Relaxed structures from a DFT study of In on Ge's site at the coherent twin boundary on (111) in Ge (Fd-3m)

They can include metastable forms, forms that only their symmetry keeps from distorting, and reference structures, such as a clean host or a free molecule. Many lattices were held, and may come from another functional. Learned potentials proposed many of the starting structures, and made any amorphous part.

A periodic cell with the fault and a point defect at one site (239 Ge and 1 In atoms), relaxed in r2SCAN:
240
Lattice="12.0491 -6.9566 0 0 13.9131 0 0 0 32.8123" pbc="T T T"
In 0.001 0 2.443
Ge 8.033 0 2.448
Ge 4.017 6.956 2.448
Ge 6.034 -3.484 2.452
Ge 10.043 -3.445 2.461
Ge 4.046 -0.018 2.46
Ge 2.008 3.512 2.46
Ge 6.017 3.473 2.451
Ge 10.011 3.463 2.46
Ge 8.005 6.938 2.46
Ge 0 6.967 2.451
Ge 2.039 10.42 2.461
Ge 8.044 -4.644 3.263
Ge 2.092 -1.207 3.303
Ge 6.05 -1.167 3.266
Ge 10.035 -1.135 3.266
Ge 4.006 2.313 3.263
Ge 8.015 2.301 3.266
Ge 0.001 2.414 3.303
Ge 9.959 5.749 3.303
Ge 2.015 5.822 3.266
Ge 6.001 5.79 3.266
Ge 0.001 9.288 3.263
Ge 4.035 9.258 3.266
Ge 8.036 -4.64 5.72
Ge 2.041 -1.178 5.736
Ge 6.028 -1.165 5.723
Ge 10.044 -1.155 5.723
Ge 4.015 2.317 5.72
Ge 8.028 2.319 5.723
Ge 0.001 2.356 5.735
Ge 2.006 5.802 5.723
Ge 6.022 5.792 5.724
Ge 10.009 5.779 5.736
Ge 0 9.28 5.72
Ge 4.022 9.275 5.724
Ge 10.048 -5.8 6.537
Ge 8.038 -2.32 6.547
Ge 2.004 1.156 6.537
Ge 6.023 1.154 6.546
Ge 10.039 1.163 6.547
Ge 4.011 4.637 6.546
Ge 2.01 8.12 6.547
Ge 6.027 8.111 6.547
Ge 0.001 11.601 6.538
Ge 4.033 -2.329 6.578
Ge 8.017 4.628 6.578
Ge 0 4.657 6.578
Ge 10.041 -5.797 9.015
Ge 4.028 -2.326 9.045
Ge 8.035 -2.32 9.024
Ge 2.009 1.159 9.015
Ge 6.024 1.156 9.024
Ge 10.04 1.161 9.025
Ge 4.014 4.637 9.024
Ge 8.021 4.63 9.045
Ge 0 4.651 9.045
Ge 2.009 8.118 9.025
Ge 6.025 8.113 9.025
Ge 0 11.594 9.016
Ge 8.035 -4.64 9.847
Ge 2.01 -1.16 9.844
Ge 0 2.32 9.844
Ge 4.015 2.317 9.847
Ge 10.039 5.796 9.844
Ge 0 9.278 9.847
Ge 6.031 -1.159 9.858
Ge 10.037 -1.155 9.858
Ge 8.031 2.312 9.858
Ge 2.013 5.802 9.858
Ge 6.018 5.797 9.858
Ge 4.018 9.269 9.858
Ge 8.033 -4.639 12.301
Ge 2.008 -1.16 12.298
Ge 6.028 -1.159 12.309
Ge 10.038 -1.158 12.309
Ge 0 2.318 12.298
Ge 4.016 2.318 12.301
Ge 8.033 2.314 12.309
Ge 2.011 5.798 12.309
Ge 6.021 5.798 12.309
Ge 10.041 5.797 12.298
Ge 0 9.275 12.301
Ge 4.016 9.271 12.309
Ge 6.025 -3.48 13.122
Ge 10.042 -3.48 13.12
Ge 0 -0.001 13.119
Ge 4.016 -0.001 13.121
Ge 8.033 -0.001 13.133
Ge 2.008 3.477 13.12
Ge 6.024 3.477 13.122
Ge 10.041 3.479 13.121
Ge 0 6.957 13.122
Ge 4.016 6.956 13.133
Ge 8.033 6.955 13.121
Ge 2.008 10.435 13.121
Ge 6.025 -3.479 15.578
Ge 10.041 -3.479 15.577
Ge 0 0 15.576
Ge 4.016 -0.001 15.577
Ge 8.033 -0.001 15.586
Ge 2.008 3.477 15.577
Ge 6.024 3.477 15.578
Ge 10.041 3.478 15.577
Ge 0 6.957 15.578
Ge 4.016 6.956 15.586
Ge 8.033 6.956 15.577
Ge 2.008 10.435 15.577
Ge 10.041 -5.798 16.397
Ge 4.016 -2.319 16.396
Ge 8.033 -2.321 16.398
Ge 2.008 1.159 16.397
Ge 6.023 1.159 16.399
Ge 10.042 1.16 16.399
Ge 0 4.637 16.396
Ge 4.016 4.635 16.398
Ge 8.033 4.637 16.397
Ge 2.007 8.117 16.399
Ge 6.026 8.116 16.399
Ge 0 11.594 16.397
Ge 10.041 -5.797 18.853
Ge 4.016 -2.319 18.853
Ge 8.033 -2.32 18.853
Ge 2.009 1.16 18.853
Ge 6.024 1.16 18.853
Ge 10.042 1.16 18.853
Ge 0 4.638 18.852
Ge 4.017 4.637 18.853
Ge 8.033 4.638 18.853
Ge 2.007 8.117 18.854
Ge 6.026 8.117 18.854
Ge 0 11.594 18.853
Ge 8.034 -4.638 19.674
Ge 2.008 -1.159 19.672
Ge 6.025 -1.159 19.67
Ge 10.041 -1.159 19.67
Ge 0 2.319 19.672
Ge 4.016 2.319 19.674
Ge 8.033 2.318 19.671
Ge 2.009 5.797 19.67
Ge 6.024 5.798 19.671
Ge 10.041 5.797 19.672
Ge 0 9.276 19.674
Ge 4.016 9.275 19.67
Ge 8.032 -4.637 22.127
Ge 2.009 -1.159 22.125
Ge 6.025 -1.157 22.123
Ge 10.04 -1.159 22.123
Ge 0 2.32 22.125
Ge 4.018 2.32 22.127
Ge 8.034 2.319 22.123
Ge 2.01 5.797 22.123
Ge 6.025 5.799 22.123
Ge 10.041 5.798 22.125
Ge 0 9.276 22.127
Ge 4.016 9.275 22.123
Ge 6.022 -3.476 22.944
Ge 10.041 -3.477 22.949
Ge 4.017 0 22.949
Ge 8.033 0.001 22.95
Ge 2.009 3.48 22.948
Ge 6.028 3.481 22.945
Ge 10.041 3.479 22.949
Ge 0 6.954 22.944
Ge 8.033 6.957 22.949
Ge 2.009 10.435 22.949
Ge 0 0.001 22.95
Ge 4.017 6.957 22.95
Ge 6.019 -3.473 25.418
Ge 10.04 -3.476 25.424
Ge 0.001 0.001 25.427
Ge 4.018 0.002 25.424
Ge 8.033 0.002 25.427
Ge 2.01 3.48 25.424
Ge 6.032 3.483 25.419
Ge 10.042 3.479 25.425
Ge 0.001 6.95 25.418
Ge 4.017 6.958 25.427
Ge 8.032 6.959 25.425
Ge 2.009 10.435 25.424
Ge 8.025 -4.631 26.236
Ge 2.01 -1.159 26.249
Ge 0 2.322 26.249
Ge 4.025 2.325 26.236
Ge 10.04 5.798 26.25
Ge 0.001 9.267 26.236
Ge 6.025 -1.157 26.252
Ge 10.041 -1.159 26.251
Ge 8.034 2.32 26.252
Ge 2.009 5.798 26.251
Ge 6.026 5.799 26.252
Ge 4.016 9.277 26.252
Ge 8.021 -4.629 28.684
Ge 2.008 -1.158 28.703
Ge 6.024 -1.157 28.707
Ge 10.041 -1.159 28.707
Ge 0.001 2.32 28.702
Ge 4.03 2.327 28.684
Ge 8.035 2.321 28.707
Ge 2.01 5.797 28.707
Ge 6.027 5.8 28.708
Ge 10.043 5.799 28.703
Ge 0.001 9.263 28.684
Ge 4.015 9.277 28.707
Ge 10.022 -5.784 29.499
Ge 4.016 -2.317 29.528
Ge 8.032 -2.318 29.525
Ge 2.029 1.172 29.499
Ge 6.026 1.162 29.525
Ge 10.043 1.16 29.525
Ge 0.001 4.638 29.527
Ge 4.019 4.638 29.525
Ge 8.035 4.64 29.528
Ge 2.007 8.116 29.525
Ge 6.025 8.119 29.525
Ge 0.001 11.573 29.499
Ge 10.041 -5.795 31.943
Ge 2.011 1.161 31.943
Ge 0.001 11.594 31.944
Ge 4.016 -2.318 31.987
Ge 8.038 -2.322 31.985
Ge 6.02 1.157 31.985
Ge 10.042 1.167 31.985
Ge 0.001 4.638 31.987
Ge 4.012 4.635 31.985
Ge 8.035 4.639 31.988
Ge 2.008 8.123 31.985
Ge 6.031 8.113 31.985
Ge 0.002 0.002 32.695
Ge 6.027 -3.479 32.804
Ge 10.045 -3.485 32.808
Ge 4.009 0.002 32.808
Ge 8.034 0 32.801
Ge 2.006 3.471 32.808
Ge 6.024 3.478 32.804
Ge 10.048 3.486 32.808
Ge 0.001 6.96 32.804
Ge 4.017 6.957 32.801
Ge 8.043 6.959 32.808
Ge 2.003 10.443 32.808

A periodic cell with the fault and a point defect at one site (239 Ge and 1 In atoms), relaxed in r2SCAN:
240
Lattice="12.0491 -6.9566 0 0 13.9131 0 0 0 32.8123" pbc="T T T"
Ge 6.023 -3.477 2.446
Ge 10.046 -3.487 2.442
Ge 4.006 0.001 2.442
Ge 2.003 3.47 2.442
Ge 6.026 3.479 2.446
Ge 10.046 3.487 2.442
Ge 0 6.955 2.446
Ge 4.016 6.957 2.45
Ge 8.043 6.957 2.442
Ge 2.003 10.443 2.442
Ge 8.033 0 2.45
Ge 0 0 2.553
Ge 8.033 -4.638 3.264
Ge 2.008 -1.159 3.306
Ge 6.018 -1.156 3.264
Ge 10.042 -1.167 3.264
Ge 0 2.319 3.306
Ge 4.016 2.319 3.265
Ge 8.039 2.323 3.264
Ge 2.008 5.79 3.264
Ge 6.031 5.8 3.264
Ge 10.041 5.797 3.306
Ge 0 9.276 3.265
Ge 4.011 9.28 3.264
Ge 8.035 -4.638 5.721
Ge 2.029 -1.171 5.748
Ge 6.025 -1.162 5.722
Ge 10.044 -1.158 5.722
Ge 0 2.343 5.748
Ge 4.015 2.318 5.721
Ge 8.031 2.321 5.722
Ge 2.006 5.799 5.722
Ge 6.025 5.795 5.722
Ge 10.021 5.786 5.747
Ge 0 9.277 5.721
Ge 4.019 9.277 5.722
Ge 10.042 -5.798 6.55
Ge 8.035 -2.318 6.545
Ge 2.007 1.159 6.55
Ge 6.024 1.158 6.545
Ge 10.04 1.162 6.545
Ge 4.014 4.638 6.545
Ge 2.01 8.118 6.544
Ge 6.026 8.114 6.544
Ge 0 11.596 6.549
Ge 4.03 -2.326 6.57
Ge 8.02 4.631 6.57
Ge 0 4.653 6.57
Ge 10.039 -5.796 9.026
Ge 4.024 -2.323 9.04
Ge 8.034 -2.318 9.023
Ge 2.01 1.161 9.026
Ge 6.025 1.159 9.023
Ge 10.041 1.161 9.023
Ge 0 4.647 9.04
Ge 4.016 4.638 9.023
Ge 8.026 4.634 9.04
Ge 2.009 8.117 9.023
Ge 6.026 8.116 9.023
Ge 0 11.592 9.025
Ge 8.032 -4.637 9.849
Ge 2.01 -1.16 9.849
Ge 0 2.32 9.849
Ge 4.018 2.32 9.85
Ge 10.04 5.797 9.849
Ge 0.001 9.275 9.849
Ge 6.03 -1.157 9.854
Ge 10.038 -1.156 9.854
Ge 8.032 2.315 9.854
Ge 2.012 5.801 9.854
Ge 6.02 5.799 9.854
Ge 4.018 9.271 9.854
Ge 8.032 -4.637 12.303
Ge 2.008 -1.159 12.302
Ge 6.027 -1.157 12.306
Ge 10.039 -1.158 12.306
Ge 0 2.319 12.303
Ge 4.018 2.32 12.303
Ge 8.034 2.316 12.306
Ge 2.011 5.798 12.306
Ge 6.023 5.799 12.306
Ge 10.041 5.797 12.302
Ge 0 9.275 12.303
Ge 4.016 9.273 12.306
Ge 6.024 -3.477 13.121
Ge 10.041 -3.478 13.122
Ge 0 0 13.122
Ge 4.017 0.001 13.122
Ge 8.033 0 13.129
Ge 2.009 3.478 13.122
Ge 6.026 3.479 13.121
Ge 10.042 3.478 13.122
Ge 0 6.956 13.121
Ge 4.017 6.957 13.129
Ge 8.033 6.957 13.122
Ge 2.008 10.435 13.122
Ge 6.024 -3.478 15.577
Ge 10.041 -3.478 15.578
Ge 0 0 15.578
Ge 4.017 0.001 15.578
Ge 8.033 0 15.582
Ge 2.009 3.478 15.578
Ge 6.026 3.479 15.577
Ge 10.042 3.479 15.578
Ge 0 6.956 15.577
Ge 4.017 6.957 15.582
Ge 8.033 6.957 15.578
Ge 2.008 10.435 15.578
Ge 10.041 -5.797 16.398
Ge 4.016 -2.318 16.397
Ge 8.033 -2.32 16.397
Ge 2.009 1.16 16.398
Ge 6.024 1.161 16.397
Ge 10.043 1.16 16.397
Ge 0 4.637 16.397
Ge 4.017 4.637 16.397
Ge 8.034 4.638 16.397
Ge 2.008 8.116 16.397
Ge 6.026 8.117 16.397
Ge 0 11.594 16.398
Ge 10.041 -5.797 18.854
Ge 4.016 -2.318 18.853
Ge 8.032 -2.32 18.852
Ge 2.009 1.16 18.854
Ge 6.024 1.161 18.852
Ge 10.043 1.159 18.852
Ge 0 4.637 18.853
Ge 4.018 4.637 18.852
Ge 8.034 4.638 18.853
Ge 2.007 8.116 18.852
Ge 6.026 8.117 18.852
Ge 0 11.594 18.854
Ge 8.033 -4.638 19.674
Ge 2.008 -1.159 19.672
Ge 6.025 -1.158 19.669
Ge 10.04 -1.16 19.669
Ge 0 2.318 19.673
Ge 4.017 2.319 19.674
Ge 8.034 2.318 19.669
Ge 2.01 5.796 19.669
Ge 6.025 5.799 19.669
Ge 10.042 5.798 19.672
Ge 0 9.276 19.674
Ge 4.015 9.275 19.669
Ge 8.032 -4.637 22.127
Ge 2.008 -1.159 22.126
Ge 6.024 -1.157 22.121
Ge 10.039 -1.162 22.121
Ge 0 2.318 22.126
Ge 4.018 2.319 22.127
Ge 8.035 2.317 22.121
Ge 2.01 5.795 22.121
Ge 6.025 5.8 22.121
Ge 10.042 5.797 22.126
Ge 0 9.274 22.127
Ge 4.014 9.274 22.121
Ge 6.019 -3.476 22.941
Ge 10.042 -3.479 22.949
Ge 4.016 -0.001 22.949
Ge 8.033 -0.001 22.949
Ge 2.008 3.478 22.949
Ge 6.03 3.481 22.941
Ge 10.041 3.478 22.949
Ge 0 6.95 22.941
Ge 4.017 6.956 22.948
Ge 8.033 6.956 22.949
Ge 2.009 10.435 22.949
Ge 0 0 22.953
Ge 6.012 -3.472 25.413
Ge 10.04 -3.482 25.425
Ge 0 -0.001 25.431
Ge 4.015 0.002 25.425
Ge 8.033 -0.001 25.426
Ge 2.009 3.475 25.425
Ge 6.037 3.485 25.413
Ge 10.044 3.478 25.425
Ge 0 6.942 25.413
Ge 4.016 6.956 25.426
Ge 8.034 6.958 25.425
Ge 2.005 10.435 25.425
Ge 8.017 -4.629 26.23
Ge 6.022 -1.157 26.25
Ge 10.04 -1.164 26.25
Ge 4.032 2.327 26.23
Ge 8.036 2.319 26.25
Ge 6.027 5.8 26.249
Ge 0 9.257 26.23
Ge 4.013 9.275 26.25
Ge 2.008 -1.16 26.259
Ge 0 2.318 26.258
Ge 2.009 5.793 26.25
Ge 10.041 5.797 26.258
Ge 8.017 -4.629 28.675
Ge 2.002 -1.156 28.715
Ge 6.021 -1.156 28.706
Ge 10.039 -1.165 28.706
Ge 0 2.311 28.715
Ge 4.032 2.328 28.675
Ge 8.038 2.32 28.706
Ge 2.009 5.792 28.706
Ge 6.028 5.801 28.705
Ge 10.047 5.8 28.715
Ge 0 9.257 28.675
Ge 4.011 9.276 28.706
Ge 10.008 -5.779 29.511
Ge 4.013 -2.317 29.527
Ge 8.026 -2.319 29.524
Ge 2.041 1.178 29.511
Ge 6.028 1.164 29.524
Ge 10.043 1.153 29.524
Ge 0 4.633 29.527
Ge 4.022 4.638 29.524
Ge 8.036 4.639 29.526
Ge 2.005 8.11 29.524
Ge 6.021 8.121 29.524
Ge 0 11.556 29.511
Ge 9.959 -5.749 31.946
Ge 2.09 1.207 31.946
Ge 0 11.499 31.946
Ge 4.003 -2.311 31.986
Ge 8.014 -2.3 31.985
Ge 10.034 1.134 31.985
Ge 6.049 1.166 31.985
Ge 0 4.623 31.986
Ge 8.045 4.645 31.986
Ge 4.035 4.656 31.985
Ge 2.015 8.091 31.985
Ge 6 8.123 31.985
Ge 6.014 -3.472 32.798
Ge 10.009 -3.465 32.79
In 0 0 32.806
Ge 4.044 0.02 32.79
Ge 8.032 0 32.802
Ge 10.044 3.444 32.789
Ge 2.04 3.492 32.789
Ge 6.035 3.485 32.798
Ge 0 6.944 32.798
Ge 4.016 6.957 32.802
Ge 8.005 6.976 32.79
Ge 2.005 10.401 32.79
